Relaxed structures: Fm-3m VN(100) on P63/mmc Mg(10-11)

9 cells of VN(100) on 4 of Mg(10-11), with [01-3] along [1-210]; the film is strained by +2.5% and −4.3% in the plane and +0.7% along its normal. The learned potential PET-MAD placed the film on the substrate, for up to three pairs of terminations. DFT then relaxed up to 6 Å on each side of the interface, with the rest of the substrate held and the rest of the film rigid, and the same atoms of each slab alone.

The interface (40 Mg, 54 N and 54 V atoms), relaxed in r2SCAN+rVV10:
148
Lattice="6.2835 0 0 -3.1418 11.8023 0 0 0 35.84" pbc="T T F"
Mg 0.004 1.499 6.659
Mg 3.146 1.499 6.659
Mg -1.567 7.4 6.659
Mg 1.575 7.4 6.659
Mg 0.004 4.687 7.005
Mg 3.145 4.687 7.005
Mg -1.567 10.588 7.005
Mg 1.575 10.588 7.005
Mg 1.575 2.832 9.041
Mg 4.716 2.832 9.041
Mg 0.004 8.733 9.041
Mg 3.145 8.733 9.041
Mg 0.001 0.087 9.462
Mg 3.143 0.087 9.462
Mg -1.57 5.988 9.462
Mg 1.572 5.988 9.462
Mg 0 4.136 11.469
Mg 3.142 4.136 11.469
Mg -1.571 10.037 11.469
Mg 1.571 10.037 11.469
Mg 1.571 1.394 11.872
Mg 4.713 1.394 11.872
Mg 0 7.295 11.872
Mg 3.142 7.295 11.872
Mg 1.463 5.54 13.938
Mg 3.209 11.384 13.919
Mg 4.583 5.403 14.008
Mg 3.074 2.704 14.234
Mg 1.725 8.662 14.169
Mg 0.033 11.318 14.151
Mg -1.424 8.493 14.318
Mg -0.039 2.689 14.373
Mg 5.031 0.462 16.62
Mg 1.981 1.242 16.622
Mg -0.539 6.553 16.59
Mg 2.801 7.214 16.588
Mg -2.274 10.164 16.63
Mg 4.444 3.626 16.726
Mg 1.431 4.371 16.716
Mg 0.625 9.373 16.794
N 2.511 1.109 18.747
N -0.863 6.43 18.747
N 4.013 3.707 18.82
N 1.594 4.976 18.831
N 2.897 7.564 18.757
N -1.909 10.313 18.766
N 1.889 11.615 18.839
N 0.497 9 18.878
N 0.123 2.409 19.015
V 3.626 5.64 19.021
V 1.022 6.895 19.028
V -1.563 8.38 19.01
V 0.608 0.378 19.091
V 4.407 1.783 19.127
V 2.101 2.978 19.119
V -0.387 4.47 19.095
V 2.493 9.554 19.072
V 0.006 11.11 19.061
V -0.876 6.298 20.833
V 2.893 7.706 20.832
V -1.947 10.293 20.849
V 2.577 1.074 20.887
V 4.031 3.704 20.912
V 1.565 5.091 20.892
V 0.534 8.928 20.875
V 0.091 2.442 21.035
N 3.479 5.708 20.977
N 1.009 7.007 21.01
N -1.431 8.301 20.961
N 2.421 9.656 21.038
N -0.034 10.905 21.022
V 1.889 11.599 20.963
N 0.665 0.459 21.057
N 4.482 1.737 21.08
N 2.07 3.084 21.053
N -0.341 4.384 21.062
N 2.572 1.092 23.037
N 4.035 3.792 23.046
N 1.592 5.041 23.049
N -0.888 6.369 23.016
N 2.916 7.643 23.009
N 0.464 8.971 23.045
N -1.985 10.222 23.024
N 0.146 2.402 23.112
N 1.87 11.591 23.085
V 0.724 0.342 23.18
V 4.423 1.843 23.175
V 2.16 3.052 23.168
V -0.304 4.449 23.18
V 3.503 5.746 23.187
V 1.002 7.004 23.185
V -1.465 8.298 23.179
V 2.384 9.561 23.171
V -0.113 10.94 23.181
N 0.665 0.441 25.133
V 2.585 1.097 25.133
N 4.505 1.752 25.133
V 0.142 2.408 25.133
N 2.062 3.064 25.133
V 3.982 3.719 25.133
N -0.382 4.375 25.133
V 1.538 5.031 25.133
N 3.458 5.687 25.133
V -0.906 6.342 25.133
N 1.014 6.998 25.133
V 2.934 7.654 25.133
N -1.429 8.309 25.133
V 0.491 8.965 25.133
N 2.411 9.621 25.133
V -1.953 10.276 25.133
N -0.033 10.932 25.133
V 1.887 11.588 25.133
N 2.591 1.095 27.17
N 0.148 2.407 27.17
N 3.988 3.718 27.17
N 1.544 5.03 27.17
N -0.9 6.341 27.17
N 2.941 7.652 27.17
N 0.497 8.964 27.17
N -1.947 10.275 27.17
N 1.893 11.586 27.17
V 0.671 0.442 27.294
V 4.511 1.753 27.294
V 2.067 3.064 27.294
V -0.376 4.376 27.294
V 3.463 5.687 27.294
V 1.02 6.998 27.294
V -1.424 8.31 27.294
V 2.416 9.621 27.294
V -0.027 10.932 27.294
V 2.58 1.087 29.097
V 0.136 2.399 29.097
V 3.976 3.71 29.097
V 1.533 5.022 29.097
V -0.911 6.333 29.097
V 2.929 7.644 29.097
V 0.485 8.956 29.097
V -1.958 10.267 29.097
V 1.882 11.578 29.097
N 0.664 0.433 29.349
N 4.504 1.744 29.349
N 2.06 3.056 29.349
N -0.383 4.367 29.349
N 3.457 5.678 29.349
N 1.013 6.99 29.349
N -1.431 8.301 29.349
N 2.409 9.613 29.349
N -0.034 10.924 29.349

The strained slab of Fm-3m VN(100) alone (54 N and 54 V atoms), relaxed in r2SCAN+rVV10:
108
Lattice="6.2835 0 0 -3.1418 11.8023 0 0 0 24" pbc="T T F"
N 1.433 4.77 6.605
N 2.534 0.915 6.694
N 0.07 2.138 6.698
N 3.927 3.524 6.691
N 2.901 7.382 6.711
N -2.057 10.036 6.688
N -0.988 6.126 6.834
N 0.428 8.714 6.832
N 1.801 11.351 6.859
V 0.653 0.154 6.99
V 4.433 1.607 6.994
V 1.971 2.856 6.961
V -0.413 4.129 6.982
V 3.302 5.415 6.967
V 0.978 6.674 7.008
V -1.477 8.165 7.029
V 2.336 9.278 7.032
V -0.184 10.753 7.012
V 2.554 0.778 8.789
V 0.072 2.275 8.781
V 3.99 3.462 8.799
V 1.462 4.794 8.76
V 2.789 7.481 8.797
V -1.988 10.08 8.814
V 1.661 11.4 8.836
N 0.571 0.232 8.902
N 4.457 1.534 8.939
N 2.033 2.814 8.883
N 3.348 5.442 8.892
V -1.022 6.025 8.866
N 0.905 6.709 8.939
N -1.496 8.064 8.933
V 0.561 8.655 8.94
N -0.427 4.159 8.95
N 2.389 9.465 8.967
N -0.12 10.607 8.954
N 2.498 0.873 10.943
N 0.1 2.214 10.94
N 3.966 3.499 10.941
N 1.482 4.746 10.908
N 2.835 7.382 10.944
N -1.982 10.127 10.945
N -1.03 6.108 10.976
N 0.445 8.717 10.997
N 1.8 11.295 10.963
V 0.451 0.28 11.09
V 4.483 1.484 11.104
V 2.096 2.824 11.103
V -0.37 4.184 11.116
V 3.291 5.45 11.103
V 0.914 6.669 11.095
V -1.563 8.156 11.088
V 2.514 9.313 11.095
V -0.101 10.763 11.098
N 0.595 0.193 13.045
V 2.515 0.849 13.045
N 4.435 1.504 13.045
V 0.071 2.16 13.045
N 1.991 2.816 13.045
V 3.911 3.471 13.045
N -0.452 4.127 13.045
V 1.467 4.783 13.045
N 3.388 5.438 13.045
V -0.976 6.094 13.045
N 0.944 6.75 13.045
V 2.864 7.406 13.045
N -1.5 8.061 13.045
V 0.42 8.717 13.045
N 2.34 9.373 13.045
V -2.023 10.028 13.045
N -0.103 10.684 13.045
V 1.817 11.34 13.045
N 2.521 0.847 15.083
N 0.077 2.159 15.083
N 3.917 3.47 15.083
N 1.474 4.782 15.083
N -0.97 6.093 15.083
N 2.87 7.404 15.083
N 0.426 8.716 15.083
N -2.017 10.027 15.083
N 1.823 11.338 15.083
V 0.6 0.193 15.207
V 4.44 1.505 15.207
V 1.997 2.816 15.207
V -0.447 4.128 15.207
V 3.393 5.439 15.207
V 0.95 6.75 15.207
V -1.494 8.062 15.207
V 2.346 9.373 15.207
V -0.098 10.684 15.207
V 2.51 0.839 17.01
V 0.066 2.151 17.01
V 3.906 3.462 17.01
V 1.462 4.774 17.01
V -0.981 6.085 17.01
V 2.859 7.396 17.01
V 0.415 8.708 17.01
V -2.029 10.019 17.01
V 1.811 11.33 17.01
N 0.594 0.185 17.262
N 4.434 1.496 17.262
N 1.99 2.808 17.262
N -0.454 4.119 17.262
N 3.386 5.43 17.262
N 0.943 6.742 17.262
N -1.501 8.053 17.262
N 2.339 9.365 17.262
N -0.105 10.676 17.262
